Relaxed surfaces of UNa4O5 (I4/m)

Miller indices refer to the conventional cell with roughly a = 7.5 Å, c = 4.6 Å. A slab's termination, or an adsorbate's site, needn't be the most stable one. Unless it was free, the lattice is the bulk crystal's, which may come from another functional.

A (001) slab (20 Na, 25 O and 5 U atoms), relaxed in r2SCAN:
50
Lattice="7.4866 0 0 0 7.4866 0 0 0 24.6859" pbc="T T F"
O 5.58 0.575 7.644
O 0.575 1.907 7.644
O 6.912 5.58 7.644
O 1.907 6.912 7.644
U 0 0 7.736
Na 3.039 1.526 7.697
Na 5.96 3.039 7.697
Na 1.526 4.448 7.697
Na 4.448 5.96 7.697
O 3.743 3.743 7.917
O 0 0 9.959
Na 5.179 0.7 10.022
O 3.122 1.776 10.026
Na 0.7 2.307 10.022
O 5.71 3.122 10.026
U 3.743 3.743 10.035
O 1.776 4.365 10.026
Na 6.786 5.179 10.022
O 4.365 5.71 10.026
Na 2.307 6.786 10.022
U 0 0 12.343
O 5.572 0.589 12.343
Na 3.017 1.467 12.343
O 0.589 1.914 12.343
Na 6.019 3.017 12.343
O 3.743 3.743 12.343
Na 1.467 4.47 12.343
O 6.898 5.572 12.343
Na 4.47 6.019 12.343
O 1.914 6.898 12.343
O 0 0 14.727
Na 5.179 0.7 14.664
O 3.122 1.776 14.66
Na 0.7 2.307 14.664
O 5.71 3.122 14.66
U 3.743 3.743 14.651
O 1.776 4.365 14.66
Na 6.786 5.179 14.664
O 4.365 5.71 14.66
Na 2.307 6.786 14.664
O 3.743 3.743 16.769
U 0 0 16.95
O 5.58 0.575 17.042
Na 3.039 1.526 16.988
O 0.575 1.907 17.042
Na 5.96 3.039 16.988
Na 1.526 4.448 16.988
O 6.912 5.58 17.042
Na 4.448 5.96 16.988
O 1.907 6.912 17.042

A (110) slab (12 Na, 15 O and 3 U atoms), relaxed in r2SCAN:
30
Lattice="4.6329 0 0 2.3165 5.2938 0 0 0 30.2453" pbc="T T F"
Na 4.633 1.399 7.847
O 2.316 1.006 8.077
Na 2.316 3.153 8.862
O 4.633 3.484 8.894
O 4.633 0.008 9.785
U 4.633 5.286 9.799
O 2.316 1.776 10.789
Na 4.633 2.099 10.991
O 4.633 4.345 11.596
Na 2.316 4.191 11.944
Na 2.316 1.086 12.993
O 4.633 0.945 13.331
Na 4.633 3.173 14.02
O 2.316 3.509 14.178
U 0 0 15.123
O 2.316 0 15.123
O 4.633 1.785 16.067
Na 2.316 2.121 16.225
O 2.316 4.349 16.914
Na 4.633 4.208 17.252
Na 4.633 1.102 18.301
O 2.316 0.949 18.649
Na 2.316 3.194 19.254
O 4.633 3.518 19.457
U 2.316 0.008 20.446
O 2.316 5.286 20.46
O 2.316 1.81 21.351
Na 4.633 2.141 21.384
O 4.633 4.288 22.168
Na 2.316 3.894 22.399
